Relaxed structures from a DFT study of interstitial H near the interface of amorphous HfO2 on amorphous InGaZn4O7

They can include metastable forms and reference structures, such as a clean host or a free molecule. Learned potentials proposed many of the starting structures, and made any amorphous part.

A periodic cell (Ga11HHf40In11O157Zn44, charge -1), relaxed in r2SCAN:
264
Lattice="11 0 0 0 11 0 0 0 26.5684" pbc="T T T"
O 4.374 8.611 0.11
O 10.946 7.115 0.546
O 2.961 6.444 0.632
In 1.476 2.525 0.872
O 9.699 9.489 0.886
O 6.738 8.975 0.955
Zn 7.329 7.123 1.15
Zn 0.109 10.809 1.079
O 1.888 9.987 1.217
O 6.167 5.562 1.298
Zn 5.881 1.808 1.475
O 1.271 4.488 1.465
Zn 2.874 8.367 1.462
O 5.165 10.992 1.53
In 7.977 10.5 1.639
O 10.838 1.581 2.017
Zn 4.418 5.983 1.989
Zn 3.303 0.048 2.127
Zn 10.151 7.909 2.202
O 7.771 1.452 2.309
O 2.615 1.838 2.479
O 5.337 3.294 2.536
Zn 5.521 9.13 2.592
O 8.88 4.133 2.652
Zn 6.901 4.368 2.701
Ga 9.274 2.37 2.787
O 8.406 7.258 2.786
O 4.205 7.785 2.849
Zn 1.437 5.173 3.228
O 3.424 5.407 3.596
O 0.09 6.521 3.622
O 7.037 9.958 3.602
Zn 0.96 1.836 3.731
In 3.717 3.213 3.77
O 10.263 9.181 3.891
O 3.984 10.54 3.964
In 9.024 5.711 4.126
Zn 5.772 0.255 4.386
O 1.683 3.529 4.418
O 9.943 1.875 4.51
O 2.178 8.351 4.523
Zn 8.216 8.733 4.538
O 7.072 4.875 4.61
Ga 3.581 7.007 4.632
Zn 10.148 10.939 4.729
Ga 0.395 7.955 4.76
O 5.029 2.054 5.019
O 1.27 0.287 5.077
Ga 2.74 10.014 5.158
Zn 6.383 3.35 5.493
O 8.276 7.187 5.676
O 5.066 7.381 5.652
Zn 1.051 4.685 5.917
O 10.057 4.957 5.852
Zn 9.569 3.063 6.118
Zn 6.523 6.133 6.102
O 8.884 10.333 6.082
O 2.412 6.092 6.223
O 5.998 10.835 6.375
Ga 1.188 1.339 6.638
O 0.109 7.92 6.569
O 7.777 2.391 6.724
Zn 5.372 8.965 6.711
Zn 4.681 1.312 6.774
Ga 7.693 0.474 6.916
O 0.471 2.99 6.922
O 5.361 4.488 6.884
O 3.29 9.454 6.868
In 9.48 6.553 7.328
O 2.856 1.096 7.391
Zn 10.215 9.546 7.365
Zn 3.705 5.261 7.477
Zn 1.999 7.652 7.54
O 0.078 0.299 7.693
O 7.663 5.487 7.956
O 6.363 8.308 8.306
In 6.622 3.606 8.407
O 5.224 1.997 8.527
Ga 2.68 10.438 8.457
O 7.712 0.239 8.735
Zn 0.654 3.868 8.714
O 10.725 5.569 8.742
O 3.479 6.872 8.828
O 9.428 8.374 8.755
O 1.466 9.079 8.84
O 2.617 4.12 8.885
Zn 3.323 2.332 9.22
Ga 0.246 0.912 9.433
Zn 4.647 8.327 9.375
Zn 5.774 0.487 9.584
In 6.745 6.415 9.576
O 4.208 10.22 9.592
O 2.05 0.755 9.832
O 10.679 2.585 9.817
In 7.721 9.308 9.775
O 5.348 4.872 10.065
In 10.957 8.921 10.308
Zn 8.281 1.319 10.419
O 7.374 3.079 10.429
In 3.295 5.49 10.441
O 10.126 10.872 10.406
Ga 10.301 5.894 10.472
O 6.058 7.979 10.811
O 8.442 6.103 10.885
O 4.044 2.073 11.09
O 0.538 7.096 11.123
O 6.916 10.955 11.095
Zn 5.566 3.315 11.348
O 8.948 8.858 11.507
In 3.353 10.954 11.519
Zn 8.429 4.235 11.608
O 10.421 4.53 11.744
Zn 10.75 2.595 11.765
O 1.616 9.775 11.966
O 2.27 4.593 12.096
O 3.728 6.842 12.147
Zn 2.084 7.924 12.179
O 9.081 1.567 12.318
Zn 9.427 10.603 12.257
Zn 2.683 2.667 12.368
Zn 8.323 7.364 12.52
Ga 5.194 7.923 12.483
O 4.726 9.699 12.623
Zn 6.412 10.734 12.937
O 0.99 1.797 12.996
Zn 0.596 5.424 13.059
O 5.141 3.96 13.193
O 6.55 7.045 13.405
O 3.678 0.864 13.509
O 8.202 4.088 13.56
Zn 3.493 5.101 13.617
Zn 1.072 10.825 13.693
O 6.54 1.572 13.808
Zn 6.499 5.103 13.831
O 1.407 7.097 13.802
Ga 8.266 2.246 13.87
O 9.527 6.659 13.906
O 10.222 9.937 13.905
Zn 10.768 8.089 14.334
O 7.165 9.568 14.326
O 2.927 3.175 14.382
Hf 4.771 2.17 14.636
Zn 4.075 10.196 14.613
O 10.932 4.271 14.68
O 4.509 8.19 14.829
O 2.157 9.684 14.944
Hf 1.115 2.659 14.977
O 9.328 1.497 15.193
Hf 9.248 5.23 15.307
Hf 8.767 10.267 15.393
O 3.112 5.713 15.473
Hf 2.577 7.668 15.458
Hf 6.504 7.825 15.526
O 7.212 5.837 15.553
O 0.989 0.838 15.651
O 4.779 0.672 16.047
O 5.043 3.699 16.057
O 8.465 8.311 16.145
O 8.166 3.69 16.171
O 0.63 7.81 16.197
O 7.569 0.412 16.575
O 10.281 9.934 16.66
O 1.816 3.277 16.821
Hf 1.328 10.249 16.899
O 5.892 9.084 17.045
O 5.427 6.536 17.051
Hf 8.745 2.029 17.204
Hf 3.337 4.606 17.163
Hf 6.513 4.581 17.183
O 9.589 5.992 17.18
O 2.903 8.74 17.236
Hf 10.113 7.974 17.503
Hf 5.855 0.056 17.675
O 1.962 0.662 18.132
O 10.252 3.493 18.056
Hf 4.511 7.922 18.2
O 10.173 1.002 18.295
O 7.227 2.808 18.285
O 2.981 6.22 18.352
Hf 0.917 2.271 18.52
O 4.883 4.252 18.496
O 0.369 9.316 18.701
O 7.537 5.574 18.855
O 8.757 8.659 18.948
O 7.492 0.258 19.046
O 4.719 9.885 18.994
O 5.097 1.497 19.227
O 2.311 3.802 19.209
Hf 9.633 5.085 19.17
O 0.203 6.683 19.193
H 7.094 5.152 19.612
Hf 9.369 10.609 19.589
O 5.694 7.466 19.87
Hf 4.192 3.244 20.101
Hf 1.825 5.673 20.086
Hf 7.206 1.988 20.31
O 8.643 3.646 20.374
Hf 7.689 7.836 20.43
O 0.626 2.009 20.529
Hf 1.118 8.864 20.457
Hf 4.368 0.002 20.577
O 2.739 7.574 20.643
O 2.406 10.372 20.64
O 10.94 4.655 20.738
O 8.984 1.146 20.839
O 8.933 6.414 20.921
O 5.929 3.481 21.071
O 10.879 10.391 21.086
O 3.353 1.703 21.221
O 3.539 4.966 21.207
O 8.377 9.568 21.327
O 6.161 0.56 21.457
Hf 10.001 2.76 21.585
Hf 4.696 7.42 21.696
Hf 1.586 0.788 21.909
O 4.704 9.485 21.923
O 10.958 7.977 22.033
O 6.696 8.066 22.242
O 1.389 5.917 22.309
Hf 10.183 5.923 22.488
O 5.774 5.911 22.579
O 7.843 2.569 22.674
Hf 6.563 10.118 22.807
O 1.691 3.166 22.924
Hf 9.925 9.915 22.915
O 10.81 1.165 22.976
Hf 6.532 4.094 22.987
O 1.554 9.718 23.049
Hf 2.891 4.62 23.137
O 10.281 3.974 23.204
O 3.58 7.319 23.373
O 8.271 5.525 23.453
Hf 1.54 7.691 23.467
O 4.61 3.486 23.612
O 8.296 10.934 23.579
O 2.353 0.957 23.845
O 8.858 8.298 23.797
Hf 7.112 7.117 24.135
O 5.736 0.605 24.226
Hf 0.514 2.457 24.535
O 10.936 6.739 24.456
O 6.076 8.923 24.553
Hf 7.741 1.53 24.707
O 2.429 5.681 24.816
O 10.756 9.732 24.82
Hf 4.057 1.892 24.87
Zn 9.137 4.172 24.91
O 7.188 3.609 24.98
O 9.531 2.118 25.137
Hf 1.843 10.411 25.12
O 5.596 6.102 25.214
O 2.115 8.373 25.293
Hf 3.904 7.143 25.478
O 2.402 2.943 25.579
O 10.981 4.127 25.722
Hf 9.846 8.124 25.679
O 3.687 0.049 25.784
O 8.173 7.041 25.932
O 0.802 0.924 26.065
Hf 5.563 10.185 26.129
O 7.311 0.369 26.324
Zn 5.919 4.404 26.294
O 5.147 2.587 26.359
Hf 1.096 5.654 26.411

A periodic cell (Ga11HHf40In11O157Zn44, charge +1), relaxed in r2SCAN:
264
Lattice="11 0 0 0 11 0 0 0 26.5684" pbc="T T T"
O 4.458 8.553 0.086
O 3.02 6.426 0.6
O 0.078 7.162 0.615
In 1.519 2.539 0.83
O 9.742 9.513 0.942
O 6.776 8.985 0.971
Zn 0.161 10.828 1.053
O 6.171 5.583 1.23
Zn 7.354 7.143 1.208
O 1.917 9.965 1.252
Zn 5.893 1.816 1.437
Zn 2.914 8.35 1.389
O 1.311 4.488 1.466
O 5.181 10.992 1.548
In 7.996 10.523 1.638
O 10.862 1.602 2.015
Zn 4.433 5.989 1.977
Zn 3.315 0.048 2.119
Zn 10.194 7.928 2.234
O 7.786 1.467 2.325
O 2.632 1.851 2.466
O 5.355 3.309 2.518
Zn 5.537 9.149 2.568
O 8.885 4.146 2.67
Zn 6.913 4.386 2.663
Ga 9.297 2.382 2.776
O 8.443 7.278 2.825
O 4.226 7.798 2.85
Zn 1.456 5.183 3.22
O 3.442 5.428 3.606
O 7.048 9.971 3.613
Zn 0.979 1.856 3.705
In 3.728 3.227 3.735
O 0.109 6.511 3.671
O 10.274 9.187 3.94
O 3.978 10.573 3.979
In 9.025 5.718 4.145
Zn 5.772 0.26 4.374
O 1.711 3.535 4.432
O 9.956 1.891 4.512
Zn 8.223 8.742 4.538
O 7.052 4.907 4.592
Ga 3.603 7.052 4.602
O 2.185 8.368 4.555
Zn 10.151 10.958 4.741
Ga 0.408 7.954 4.793
O 5.029 2.08 5.008
O 1.273 0.317 5.08
Ga 2.736 10.042 5.163
Zn 6.371 3.382 5.475
O 8.257 7.204 5.694
O 5.043 7.408 5.688
Zn 1.036 4.703 5.914
O 10.033 4.968 5.871
Zn 9.557 3.072 6.113
Zn 6.504 6.159 6.095
O 8.876 10.383 6.097
O 2.374 6.108 6.248
O 5.99 10.863 6.372
Ga 1.178 1.37 6.634
O 0.085 7.936 6.592
O 7.758 2.429 6.717
Zn 5.349 9 6.741
Zn 4.666 1.329 6.755
Ga 7.674 0.51 6.927
O 0.457 3.015 6.921
O 5.334 4.516 6.865
O 3.286 9.508 6.876
In 9.446 6.582 7.344
O 2.845 1.147 7.389
Zn 10.199 9.574 7.378
Zn 3.691 5.308 7.477
Zn 1.976 7.671 7.559
O 0.071 0.328 7.684
O 7.604 5.536 7.976
O 6.327 8.357 8.344
In 6.56 3.67 8.42
O 5.215 2.034 8.495
Ga 2.65 10.477 8.457
O 7.684 0.285 8.74
Zn 0.626 3.897 8.72
O 10.666 5.577 8.739
O 9.385 8.402 8.749
O 3.468 6.913 8.837
O 1.432 9.117 8.821
O 2.589 4.164 8.876
Zn 3.299 2.374 9.203
Ga 0.212 0.94 9.43
Zn 4.613 8.373 9.443
Zn 5.724 0.558 9.616
In 6.711 6.472 9.61
O 4.175 10.267 9.588
O 2.017 0.794 9.817
O 10.65 2.612 9.807
In 7.691 9.358 9.79
O 5.318 4.907 10.026
In 10.933 8.957 10.314
Zn 8.242 1.368 10.418
O 7.34 3.134 10.407
In 3.261 5.524 10.446
O 10.08 10.891 10.375
Ga 10.257 5.927 10.472
O 8.405 6.133 10.882
O 6.02 8.008 10.854
O 4.047 2.11 11.035
O 0.523 7.119 11.063
O 6.878 10.993 11.086
Zn 5.543 3.368 11.363
O 8.913 8.875 11.495
In 3.293 10.995 11.519
Zn 8.387 4.279 11.638
O 10.386 4.559 11.727
Zn 10.735 2.633 11.766
O 1.55 9.802 11.915
O 2.256 4.602 12.073
O 3.673 6.897 12.093
Zn 2.031 7.962 12.174
Zn 9.381 10.637 12.236
O 9.048 1.608 12.285
Zn 2.705 2.675 12.386
Zn 8.266 7.4 12.545
Ga 5.128 7.955 12.563
O 4.669 9.745 12.584
Zn 6.338 10.785 12.931
O 0.98 1.827 12.969
Zn 0.539 5.439 13.068
O 5.107 4.02 13.171
O 6.506 7.03 13.411
O 3.665 0.946 13.451
O 8.152 4.11 13.564
Zn 3.445 5.126 13.621
Zn 1.003 10.874 13.682
O 6.498 1.618 13.774
O 1.337 7.117 13.77
Ga 8.229 2.277 13.852
O 9.492 6.673 13.896
O 10.167 9.979 13.873
Zn 6.455 5.091 13.962
Zn 10.695 8.129 14.323
O 7.121 9.583 14.266
O 2.911 3.217 14.384
O 10.899 4.279 14.644
Zn 4.026 10.26 14.591
Hf 4.76 2.24 14.666
O 4.458 8.199 14.72
O 2.127 9.729 14.879
Hf 1.099 2.695 14.982
O 9.268 1.524 15.172
Hf 9.245 5.262 15.351
Hf 2.512 7.711 15.408
Hf 8.688 10.337 15.353
O 3.056 5.757 15.456
Hf 6.458 7.835 15.506
O 0.925 0.864 15.614
O 7.227 5.887 15.604
O 4.714 0.69 16.002
O 5.049 3.752 16.061
O 8.398 8.357 16.128
O 8.165 3.758 16.24
O 0.573 7.944 16.159
O 7.488 0.467 16.538
O 10.178 10.008 16.621
O 1.803 3.299 16.808
Hf 1.244 10.263 16.857
O 5.355 6.558 17.007
O 5.811 9.115 16.97
Hf 3.354 4.624 17.132
Hf 8.7 2.054 17.215
O 9.753 6.03 17.158
O 2.826 8.75 17.184
Hf 6.562 4.702 17.369
Hf 10.001 8.051 17.459
Hf 5.792 0.074 17.642
O 1.898 0.662 18.089
O 10.211 3.495 18.067
Hf 4.441 7.95 18.134
O 10.094 1.01 18.323
O 7.209 2.825 18.331
O 2.964 6.212 18.361
Hf 0.866 2.27 18.506
O 4.863 4.269 18.533
O 0.242 9.384 18.651
O 7.615 5.746 18.792
O 4.622 9.906 18.912
O 7.445 0.235 19.017
O 8.699 8.593 18.996
O 5.039 1.463 19.188
O 2.278 3.761 19.203
Hf 9.516 5.08 19.191
O 0.303 6.834 19.379
Hf 9.3 10.567 19.591
O 5.615 7.59 19.785
Hf 4.131 3.156 20.069
Hf 1.827 5.628 20.085
Hf 7.171 1.947 20.301
O 8.61 3.603 20.412
Hf 7.608 7.619 20.406
Hf 0.999 8.726 20.365
O 0.606 1.94 20.515
Hf 4.317 10.942 20.541
O 2.356 10.259 20.593
O 10.924 4.615 20.732
O 2.711 7.545 20.693
O 8.944 1.095 20.882
H 5.83 5.168 20.863
O 9.017 6.364 20.927
O 5.833 3.301 21.116
O 10.827 10.294 21.07
O 3.303 1.618 21.2
O 3.509 4.887 21.221
O 6.131 0.471 21.411
O 8.282 9.456 21.367
Hf 10.017 2.713 21.559
O 6.045 5.733 21.621
Hf 4.637 7.445 21.589
Hf 1.565 0.673 21.861
O 4.68 9.436 21.911
O 10.955 7.946 22.099
O 1.373 5.87 22.326
O 6.637 7.911 22.328
Hf 10.216 5.871 22.456
O 7.761 2.532 22.706
Hf 6.605 10.033 22.727
O 1.633 3.142 22.905
Hf 9.944 9.902 22.924
O 10.812 1.092 22.97
Hf 6.609 4.103 22.955
Hf 2.863 4.57 23.144
O 1.563 9.7 23.052
O 10.211 3.937 23.207
O 3.663 7.13 23.311
O 8.181 5.573 23.402
Hf 1.594 7.654 23.427
O 4.654 3.562 23.615
O 8.292 10.895 23.576
O 2.388 0.938 23.804
O 8.944 8.319 23.89
O 5.746 0.606 24.224
Hf 7.28 7.208 24.287
Hf 0.523 2.408 24.513
O 0.031 6.751 24.534
O 6.141 8.941 24.572
Hf 7.736 1.497 24.687
Hf 4.101 1.887 24.82
O 2.466 5.665 24.828
O 10.823 9.755 24.863
O 7.252 3.614 24.981
Zn 9.171 4.1 24.958
O 5.674 6.031 24.953
O 9.547 2.058 25.13
Hf 1.893 10.407 25.069
O 2.279 8.377 25.21
Hf 3.974 7.096 25.428
O 2.43 2.943 25.522
O 0.013 4.099 25.726
Hf 9.973 8.153 25.744
O 3.713 0.063 25.796
O 8.295 7.054 26.047
O 0.864 0.924 26.071
Hf 5.577 10.197 26.113
Zn 5.949 4.404 26.226
O 7.305 0.385 26.346
O 5.166 2.597 26.333
Hf 1.128 5.649 26.391

A periodic cell (Ga11HHf40In11O157Zn44, charge +1), relaxed in r2SCAN:
264
Lattice="11 0 0 0 11 0 0 0 26.5684" pbc="T T T"
O 4.37 8.628 0.145
O 2.956 6.472 0.642
O 10.954 7.134 0.555
In 1.479 2.528 0.856
O 6.751 8.985 0.941
O 9.702 9.509 0.892
Zn 7.334 7.13 1.135
Zn 0.134 10.807 1.057
O 6.171 5.568 1.314
Zn 5.897 1.814 1.445
O 1.862 9.981 1.405
O 1.285 4.49 1.47
Zn 2.852 8.37 1.46
O 5.166 0 1.551
In 7.976 10.521 1.612
O 10.852 1.587 2.025
Zn 4.418 6.015 1.974
Zn 3.31 0.06 2.151
Zn 10.159 7.932 2.189
O 7.787 1.454 2.331
O 2.623 1.862 2.479
Zn 5.525 9.143 2.546
O 5.381 3.271 2.574
O 8.895 4.136 2.674
Zn 6.92 4.38 2.697
Ga 9.293 2.372 2.782
O 8.418 7.267 2.794
O 4.218 7.802 2.874
Zn 1.456 5.178 3.223
O 3.438 5.422 3.608
O 0.105 6.514 3.648
O 7.041 9.96 3.596
Zn 0.977 1.845 3.72
In 3.727 3.223 3.745
O 10.259 9.181 3.912
O 3.984 10.571 3.999
In 9.039 5.716 4.126
Zn 5.779 0.252 4.373
O 1.709 3.53 4.439
O 9.956 1.881 4.518
Zn 8.21 8.703 4.479
O 7.087 4.883 4.624
Ga 3.607 7.041 4.609
O 2.183 8.354 4.566
Zn 10.142 10.945 4.723
Ga 0.398 7.958 4.768
O 5.023 2.063 5.027
O 1.271 0.3 5.086
Ga 2.736 10.029 5.167
Zn 6.367 3.361 5.469
O 8.274 7.197 5.678
O 5.05 7.38 5.7
Zn 1.044 4.689 5.919
O 10.048 4.96 5.862
Zn 9.56 3.068 6.108
Zn 6.525 6.143 6.096
O 8.891 10.382 6.099
O 2.383 6.09 6.259
O 6.004 10.847 6.376
Ga 1.182 1.349 6.639
O 0.091 7.931 6.575
O 7.766 2.415 6.729
Zn 5.371 8.985 6.726
Zn 4.671 1.304 6.765
Ga 7.687 0.497 6.928
O 0.46 2.993 6.925
O 5.351 4.496 6.875
O 3.298 9.488 6.878
In 9.469 6.567 7.327
O 2.851 1.127 7.398
Zn 10.196 9.559 7.365
Zn 3.71 5.289 7.473
Zn 1.988 7.653 7.545
O 0.101 0.291 7.701
O 7.636 5.509 7.966
O 6.356 8.332 8.326
In 6.59 3.636 8.405
O 5.229 2.008 8.506
Ga 2.666 10.451 8.458
O 7.704 0.258 8.741
Zn 0.649 3.878 8.718
O 10.7 5.567 8.729
O 9.408 8.381 8.749
O 3.496 6.885 8.834
O 1.468 9.077 8.836
O 2.613 4.135 8.883
Zn 3.316 2.344 9.206
Ga 0.24 0.918 9.437
Zn 4.639 8.347 9.415
Zn 5.754 0.522 9.604
In 6.74 6.445 9.591
O 4.201 10.238 9.584
O 2.043 0.762 9.829
O 10.676 2.59 9.807
In 7.714 9.331 9.787
O 5.353 4.88 10.031
In 10.956 8.933 10.307
Zn 8.269 1.327 10.427
O 7.368 3.094 10.395
In 3.298 5.5 10.439
O 10.112 10.872 10.39
Ga 10.29 5.906 10.463
O 6.054 7.987 10.83
O 8.436 6.109 10.87
O 4.059 2.076 11.052
O 0.537 7.102 11.085
O 6.899 10.964 11.086
Zn 5.568 3.326 11.342
O 8.944 8.864 11.493
In 3.333 10.958 11.515
Zn 8.425 4.242 11.598
O 10.421 4.536 11.718
Zn 10.748 2.606 11.763
O 1.593 9.774 11.93
O 2.28 4.586 12.065
O 3.718 6.869 12.088
Zn 2.071 7.932 12.175
O 9.072 1.573 12.296
Zn 9.434 10.61 12.257
Zn 2.697 2.657 12.361
Zn 8.319 7.381 12.528
Ga 5.174 7.931 12.533
O 4.718 9.716 12.591
Zn 6.402 10.741 12.938
O 0.993 1.794 12.963
Zn 0.572 5.422 13.06
O 5.128 3.974 13.156
O 6.558 7.03 13.388
O 3.668 0.879 13.469
O 8.185 4.083 13.526
Zn 3.469 5.084 13.615
Zn 1.06 10.827 13.693
O 6.531 1.584 13.777
Zn 6.488 5.094 13.836
O 1.408 7.08 13.777
Ga 8.262 2.248 13.868
O 9.539 6.645 13.878
O 10.222 9.925 13.885
Zn 10.77 8.079 14.341
O 7.179 9.562 14.29
O 2.92 3.173 14.362
Hf 4.766 2.171 14.627
O 10.918 4.256 14.647
Zn 4.067 10.201 14.597
O 4.518 8.173 14.74
O 2.16 9.666 14.905
Hf 1.109 2.653 14.967
O 9.335 1.486 15.169
Hf 9.246 5.23 15.303
Hf 2.58 7.663 15.441
Hf 8.771 10.256 15.386
O 3.112 5.708 15.452
O 7.214 5.832 15.54
Hf 6.508 7.819 15.519
O 1.001 0.821 15.611
O 4.768 0.659 16.009
O 5.041 3.699 16.028
O 8.162 3.676 16.133
O 8.465 8.304 16.13
O 0.637 7.782 16.177
O 7.564 0.408 16.55
O 10.299 9.918 16.637
O 1.802 3.277 16.799
Hf 1.342 10.249 16.889
O 5.422 6.548 17.024
O 5.877 9.088 17.012
Hf 8.741 2.025 17.189
Hf 3.325 4.609 17.155
Hf 6.512 4.575 17.17
O 9.586 5.988 17.163
O 2.921 8.748 17.194
Hf 10.13 7.965 17.503
Hf 5.849 0.057 17.657
O 10.239 3.491 18.043
O 1.956 0.676 18.107
Hf 4.51 7.921 18.192
O 10.169 0.997 18.274
O 7.223 2.815 18.261
O 2.977 6.233 18.33
Hf 0.906 2.28 18.51
O 4.876 4.254 18.47
O 0.401 9.303 18.681
O 7.529 5.575 18.834
O 8.768 8.664 18.939
O 7.485 0.266 19.022
O 4.723 9.889 18.978
O 5.098 1.505 19.209
O 2.303 3.818 19.186
Hf 9.622 5.084 19.161
O 0.189 6.672 19.17
H 7.088 5.161 19.596
Hf 9.358 10.617 19.579
O 5.692 7.468 19.862
Hf 4.184 3.259 20.089
Hf 1.818 5.685 20.074
Hf 7.193 1.994 20.29
O 8.628 3.648 20.362
Hf 7.685 7.848 20.423
O 0.607 2.028 20.517
Hf 1.121 8.883 20.457
Hf 4.365 0.014 20.558
O 2.734 7.584 20.625
O 2.402 10.394 20.617
O 10.923 4.667 20.742
O 8.968 1.152 20.83
O 8.921 6.419 20.911
O 5.923 3.489 21.06
O 10.868 10.404 21.07
O 3.343 1.721 21.19
O 3.532 4.976 21.195
O 8.369 9.579 21.319
O 6.152 0.572 21.452
Hf 9.978 2.767 21.584
Hf 4.69 7.431 21.689
Hf 1.58 0.812 21.88
O 4.693 9.495 21.909
O 10.946 7.986 22.033
O 6.688 8.077 22.239
O 1.382 5.932 22.305
Hf 10.179 5.928 22.469
O 5.763 5.923 22.594
O 7.847 2.577 22.678
Hf 6.54 10.129 22.804
O 1.691 3.193 22.923
Hf 9.907 9.926 22.897
O 10.812 1.175 22.974
Hf 6.526 4.102 22.975
O 1.554 9.728 23.013
Hf 2.894 4.645 23.133
O 10.278 3.978 23.209
O 8.266 5.535 23.446
O 3.568 7.324 23.363
Hf 1.528 7.7 23.464
O 4.606 3.497 23.611
O 8.28 10.937 23.581
O 2.383 0.976 23.803
O 8.845 8.31 23.801
Hf 7.105 7.123 24.128
O 5.717 0.611 24.235
Hf 0.501 2.49 24.522
O 10.938 6.749 24.468
O 6.036 8.924 24.555
Hf 7.742 1.548 24.694
O 2.431 5.705 24.826
O 10.759 9.735 24.799
Hf 4.051 1.907 24.869
Zn 9.123 4.194 24.907
O 7.173 3.619 24.975
Hf 1.833 10.439 25.039
O 9.526 2.129 25.142
O 5.59 6.127 25.234
O 2.131 8.418 25.28
Hf 3.903 7.178 25.472
O 2.385 2.955 25.568
O 10.967 4.142 25.734
Hf 9.846 8.13 25.665
O 3.658 0.062 25.798
O 8.178 7.039 25.93
O 0.812 0.922 26.058
Hf 5.54 10.202 26.118
O 7.275 0.412 26.337
Zn 5.905 4.426 26.28
O 5.117 2.619 26.377
Hf 1.092 5.663 26.409
